Relaxed point defects in Cd5ZnO6 (C2/m)

Each is one defect in a periodic cell, named by the atoms that it adds and removes. Nearby atoms may have rearranged, and its site needn't be the most stable one. Unless it was free, the lattice is the bulk crystal's, which may come from another functional.

One interstitial O atom (Cd20O25Zn4), relaxed in r2SCAN with the lattice free:
49
Lattice="4.768 4.9633 -5.39 4.779 -4.9484 -5.3666 -21.0428 -0.0025 10.7402" pbc="T T T"
O 7.497 0.005 -9.327
Zn 5.689 -0.024 -8.133
O 3.907 -0.035 -6.787
Cd 1.914 0.023 -5.408
Cd 4.71 4.945 -5.361
O 0.044 0.056 -4.052
O 2.89 -1.602 -4.03
O 2.876 1.629 -4.01
O -2.211 -1.444 -3.684
Cd 0.879 -1.631 -2.709
Cd 0.925 1.681 -2.729
Cd -1.947 3.323 -2.732
Cd -1.886 -3.381 -2.606
Zn -2.01 0.22 -2.606
O -3.912 -3.375 -1.448
O -3.761 0.013 -1.431
O -1.041 1.536 -1.431
O -3.828 3.349 -1.412
O -6.809 -1.596 -1.312
O -6.731 1.706 -1.293
O -0.924 -1.646 -1.229
Cd -8.698 1.555 -0.109
Cd -5.651 3.365 -0.105
Cd -5.753 -3.314 0.009
Cd -8.662 -1.612 0
Cd -2.896 -1.643 -0.026
Cd -5.795 0.046 -0.001
Cd -2.897 1.655 0.015
O -8.323 3.39 1.095
O -4.796 -1.574 1.321
O -10.583 1.57 1.303
O -7.64 -3.395 1.384
O -10.454 -1.52 1.43
O -7.803 0.035 1.424
O -4.709 1.501 1.433
Zn -9.592 0.047 2.635
Cd -12.494 1.676 2.644
Cd -9.614 -3.304 2.681
Cd -12.462 -1.643 2.683
Cd -9.756 3.316 2.773
O -14.499 -1.507 3.886
O -11.388 0.031 3.918
O -14.428 1.673 3.985
Cd -13.439 0.14 5.199
Cd -16.256 -1.635 5.367
Cd -16.281 1.649 5.391
O -15.6 0.041 6.888
Zn -17.334 -0.019 7.959
O -18.973 -0.009 9.213

One interstitial B atom (BCd30O36Zn6), relaxed in r2SCAN with the lattice free:
73
Lattice="0 -9.922 0 6.671 -14.883 5.4681 2.9096 -14.8831 16.3704" pbc="T T T"
O 0.94 -11.602 1.256
O 0.94 -8.244 1.256
O 0.687 -4.962 1.54
Zn 1.747 -9.923 1.804
Cd 1.884 -13.242 2.717
Cd 1.884 -6.603 2.717
O 0.711 -9.923 3.765
O 2.963 -14.884 4.024
B 2.077 -9.923 4.03
O 2.74 -11.139 4.168
O 2.74 -8.707 4.168
Cd 3.84 -16.458 5.546
Cd 0.988 -14.884 5.498
Cd 3.84 -13.31 5.546
Cd 4.046 -19.845 5.734
O 4.795 -21.576 6.854
O 4.795 -18.113 6.854
O 2.01 -16.427 6.916
O 2.01 -13.341 6.916
O 1.781 -9.923 6.921
O 4.764 -14.884 7.022
Cd 5.763 -23.138 8.24
Cd 2.908 -18.181 8.236
Cd 5.763 -16.551 8.24
Cd 2.908 -11.586 8.236
Zn 5.826 -19.845 8.329
Zn 2.92 -14.884 8.28
O 4.105 -19.845 9.387
O 6.725 -21.504 9.592
O 6.725 -18.185 9.592
O 3.843 -16.434 9.569
O 3.843 -13.333 9.569
Cd 4.777 -21.489 10.94
Cd 4.777 -18.2 10.94
Cd 7.602 -26.579 11.145
Cd 7.602 -23.033 11.145
Cd 4.669 -14.884 11.055
O 2.911 -21.402 12.293
O 2.911 -18.288 12.293
O 5.741 -26.362 12.375
O 5.741 -23.249 12.375
O 5.634 -19.845 12.358
O 2.692 -14.884 12.415
Zn 3.832 -19.845 13.622
Cd 6.696 -28.154 13.673
Zn 6.691 -24.806 13.66
Cd 3.795 -23.127 13.651
Cd 6.696 -21.457 13.673
Cd 3.795 -16.563 13.651
O 4.867 -24.806 14.944
O 4.731 -21.376 14.941
O 4.731 -18.313 14.941
O 7.792 -29.767 14.964
O 7.639 -26.377 14.954
O 7.639 -23.235 14.954
Cd 5.775 -26.542 16.232
Cd 5.775 -23.069 16.232
Cd 8.593 -31.423 16.404
Cd 8.593 -28.11 16.404
Cd 8.59 -24.806 16.369
Cd 5.747 -19.845 16.371
O 6.68 -31.369 17.79
O 6.68 -28.164 17.79
O 6.575 -24.806 17.754
Cd 7.634 -33.104 19.078
Zn 7.597 -29.767 19.082
Cd 7.634 -26.43 19.078
O 8.697 -34.728 20.36
O 8.464 -31.39 20.389
O 8.464 -28.144 20.389
Cd 9.451 -29.767 21.651
Cd 9.557 -36.354 21.798
Cd 9.557 -33.102 21.798

One interstitial N atom (Cd30NO36Zn6, net moment 1.2 μB), relaxed in r2SCAN with the lattice free:
73
Lattice="3.7644 -0.0116 -10.7317 2.8798 4.9863 16.1091 5.7751 0.008 32.213" pbc="T T T"
O 4.704 1.515 -1.43
Cd 2.828 1.569 -0.051
Cd 4.746 1.665 2.681
O 2.79 1.453 3.945
O 5.81 3.191 4.117
Cd 6.607 4.944 5.343
Cd 0.974 1.637 5.361
Cd 3.871 3.182 5.436
O 4.805 1.551 6.771
Cd 2.867 1.628 8.063
Cd 5.685 3.326 8.067
O 6.758 4.958 9.317
O 6.575 1.587 9.366
O 3.76 3.387 9.371
Cd 4.746 1.649 10.742
Cd 1.92 3.298 10.712
Cd 4.773 4.965 10.734
O 2.921 1.56 12.119
O 5.748 3.391 12.116
Cd 6.67 1.654 13.441
Cd 3.836 3.28 13.428
Zn 6.679 4.964 13.406
O 4.896 4.969 14.629
O 7.582 3.387 14.742
O 4.797 1.554 14.764
Cd 2.928 1.572 16.116
Cd 5.721 3.327 16.084
Cd 8.561 4.966 16.125
O 6.718 1.584 17.466
O 3.881 3.488 17.503
O 6.565 4.947 17.53
Zn 7.778 0.183 18.675
Cd 4.707 1.797 18.701
Cd 7.627 3.332 18.789
Zn 4.806 4.946 18.813
O 8.721 4.941 20.029
O 8.541 1.587 20.107
O 5.706 3.407 20.118
O 5.524 0.473 20.293
Cd 3.845 3.31 21.478
Cd 6.696 4.97 21.482
Cd 6.762 1.795 21.611
O 4.832 1.609 22.895
O 7.722 3.436 22.893
O 4.673 4.965 22.902
Cd 8.6 1.633 24.182
Cd 5.745 3.337 24.186
Zn 8.624 4.967 24.21
O 6.835 4.962 25.423
O 6.68 1.573 25.47
O 9.532 3.385 25.473
Cd 4.812 1.665 26.796
Cd 7.646 3.305 26.841
Cd 10.36 4.965 26.96
O 8.649 1.583 28.195
O 5.786 3.362 28.193
O 8.453 4.967 28.302
Cd 6.74 1.675 29.514
Cd 9.566 3.29 29.544
Zn 6.712 4.957 29.537
O 7.609 3.412 30.793
O 10.659 4.959 30.757
Cd 5.797 3.336 32.2
Cd 8.641 4.939 32.221
O 9.558 3.208 33.394
O 6.693 1.583 33.524
O 6.635 4.98 33.691
Cd 7.646 3.174 34.817
N 9.167 4.487 35.863
O 7.736 3.378 38.93
O 10.363 4.975 39.007
Zn 8.621 4.981 40.245
O 8.503 4.981 44.393

One interstitial Al atom (AlCd30O36Zn6), relaxed in r2SCAN with the lattice free:
73
Lattice="-3.8633 -0.022 10.9144 2.8163 -5.0103 16.3392 5.6256 -0.0778 32.656" pbc="T T T"
O 0.162 -0.035 3.86
Zn -0.046 -0.028 8.145
O -1.839 -0.02 9.427
O 0.862 -1.552 9.459
Cd -0.959 -1.681 10.871
Cd 1.852 -0.027 10.92
Cd 0.909 -1.705 13.607
Zn -1.857 -0.145 13.773
O 1.64 -3.799 14.508
O 1.972 -0.073 14.874
O -1.017 -1.691 15.016
Cd -0.017 -0.06 16.368
Cd -0.231 -3.121 16.629
O 0.978 -1.583 17.796
Cd 1.903 -3.339 19.037
Cd -1.038 -1.649 19.119
Zn 1.896 -0.05 19.142
O -0.106 -3.564 20.174
O 2.775 -1.634 20.434
O 0.064 -0.072 20.39
Cd -1.918 -3.26 21.634
Cd 3.671 -3.438 21.752
Cd 0.892 -1.691 21.819
Cd 3.708 -0.071 21.85
O 1.863 -3.455 23.144
O -1.043 -1.692 23.153
Cd -0.081 -3.392 24.485
Cd 2.702 -1.735 24.521
O 3.658 -3.478 25.834
O 0.753 -1.672 25.813
Cd 1.866 -3.32 27.244
Cd -1.031 -1.614 27.294
Cd -0.567 -5.024 27.46
O -0.059 -3.213 28.586
O 2.853 -1.571 28.594
O 2.539 -5.023 28.756
Cd 3.697 -3.384 29.952
Cd 0.905 -1.721 30.008
O 1.746 -3.512 31.336
O 4.583 -1.732 31.32
O 1.962 -0.198 31.404
Al 3.722 -0.228 31.648
Cd 5.632 -3.393 32.708
Cd 2.513 -2.087 32.994
O 0.716 -5.036 34.13
O 3.802 -3.533 34.157
O 0.829 -1.544 34.281
Cd 4.704 -1.8 35.398
Cd 1.761 -3.473 35.498
Zn 1.572 -0.091 35.545
O 2.735 -1.673 36.621
O 5.6 -3.518 36.769
Cd 0.862 -1.818 38.03
Cd 3.704 -0.096 38.028
Cd 3.692 -3.415 38.144
Cd 6.502 -1.744 38.122
O 1.8 -0.112 39.347
O 1.776 -3.474 39.527
O 4.665 -1.649 39.491
O 4.447 -5.062 39.629
Cd 5.508 -3.387 40.848
Cd 2.695 -1.735 40.815
Zn 2.69 -5.043 40.852
O 3.551 -3.459 42.147
O 6.57 -5.053 42.188
Cd 4.53 -5.064 43.479
O 5.566 -3.415 44.8
O 2.648 -5.048 45.099
O 2.811 -1.796 45.053
Zn 6.646 -4.92 45.459
Cd 3.724 -3.48 46.351
O 6.69 -5.048 49.768
O 3.584 -3.512 50.497
